Relaxed crystal structures

Na3Li2ReO6 (C2/m), relaxed in r2SCAN:
{"group": "C2/m", "cell": {"a": 5.246, "b": 9.073, "c": 5.506, "beta": 108.43}, "sites": [["Na", "2a", 0, 0, 0], ["Na", "4g", 0, 0.3216, 0], ["Li", "4h", 0, 0.1662, 0.5], ["Re", "2d", 0, 0.5, 0.5], ["O", "4i", 0.2743, 0, 0.7059], ["O", "8j", 0.2171, 0.3516, 0.705]]}

Li5ReO6 (C2/m), relaxed in r2SCAN:
{"group": "C2/m", "cell": {"a": 5.029, "b": 8.676, "c": 4.997, "beta": 110.02}, "sites": [["Li", "2a", 0, 0, 0], ["Li", "4g", 0, 0.3233, 0], ["Li", "4h", 0, 0.1663, 0.5], ["Re", "2d", 0, 0.5, 0.5], ["O", "4i", 0.2716, 0, 0.7265], ["O", "8j", 0.2303, 0.3468, 0.734]]}

LiReO4 (P2/c), relaxed in r2SCAN:
{"group": "P2/c", "cell": {"a": 4.712, "b": 5.88, "c": 4.753, "beta": 89.93}, "sites": [["Li", "2f", 0.5, 0.6875, 0.25], ["Re", "2e", 0, 0.1862, 0.25], ["O", "4g", 0.213, 0.8983, 0.4435], ["O", "4g", 0.2445, 0.3656, 0.4029]]}

LiReO4 (P-421m), relaxed in r2SCAN:
{"group": "P-42_1m", "cell": {"a": 4.543, "c": 6.256}, "sites": [["Re", "2c", 0, 0.5, 0.1655], ["Li", "2c", 0, 0.5, 0.6478], ["O", "4e", 0.2751, 0.7751, 0.0975], ["O", "4e", 0.2982, 0.7982, 0.6517]]}

Li5ReO6 (P3112), relaxed in r2SCAN:
{"group": "P3_112", "cell": {"a": 5.019, "c": 14.081}, "sites": [["Re", "3a", 0.1105, 0.8895, "1/3"], ["Li", "3a", 0.4444, 0.5556, "1/3"], ["Li", "3a", 0.778, 0.222, "1/3"], ["Li", "3b", 0.1224, 0.8776, "5/6"], ["Li", "3b", 0.4432, 0.5568, "5/6"], ["Li", "3b", 0.7664, 0.2336, "5/6"], ["O", "6c", 0.4178, 0.8882, 0.4108], ["O", "6c", 0.1138, 0.1942, 0.4094], ["O", "6c", 0.8075, 0.5824, 0.4113]]}

NaLi4ReO6 (C2), relaxed in r2SCAN:
{"group": "C2", "cell": {"a": 5.253, "b": 9.055, "c": 5.057, "beta": 111.14}, "sites": [["Li", "2a", 0, 0, 0], ["Li", "2a", 0, 0.3382, 0], ["Li", "2a", 0, 0.6766, 0], ["Na", "2b", 0, 0.1689, 0.5], ["Li", "2b", 0, 0.8355, 0.5], ["Re", "2b", 0, 0.5019, 0.5], ["O", "4c", 0.2848, 0.9927, 0.7244], ["O", "4c", 0.2359, 0.3596, 0.7385], ["O", "4c", 0.2125, 0.6519, 0.7387]]}

LiReO4 (I41/a), relaxed in r2SCAN:
{"group": "I4_1/a", "origin": 2, "cell": {"a": 5.415, "c": 10.326}, "sites": [["Li", "4b", 0, 0.25, 0.625], ["Re", "4a", 0, 0.25, 0.125], ["O", "16f", 0.1061, 0.0125, 0.2228]]}

Li3ReO5 (P21), relaxed in r2SCAN:
{"group": "P2_1", "cell": {"a": 7.033, "b": 4.11, "c": 6.246, "beta": 92.2}, "sites": [["Re", "2a", 0.2365, 0.06, 0.2366], ["O", "2a", 0.2443, 0.4876, 0.254], ["O", "2a", 0.4882, -0.0208, 0.168], ["O", "2a", 0.3372, -0.0093, 0.5275], ["O", "2a", 1.0064, -0.0242, 0.3389], ["O", "2a", 0.1711, -0.0066, 0.9649], ["Li", "2a", 0.5644, 0.5008, 0.1504], ["Li", "2a", 0.3829, 0.5035, 0.5594], ["Li", "2a", 0.9176, 0.5005, 0.3372]]}

Li3ReO5 (P-1), relaxed in r2SCAN:
{"group": "P-1", "cell": {"a": 5.172, "b": 7.536, "c": 5.08, "alpha": 104.94, "beta": 99, "gamma": 107.31}, "sites": [["Re", "2i", 0.2525, 0.2114, 0.0835], ["O", "2i", 0.1564, 0.9549, 0.854], ["O", "2i", 0.5798, 0.3382, 0.04], ["O", "2i", 0.1908, 0.4228, 0.3187], ["O", "2i", 0.3868, 0.1603, 0.3936], ["O", "2i", 0.0471, 0.2546, 0.7818], ["Li", "1b", 0, 0, 0.5], ["Li", "1c", 0, 0.5, 0], ["Li", "2i", 0.1872, 0.7208, 0.5631], ["Li", "2i", 0.6094, 0.6101, 0.3238]]}
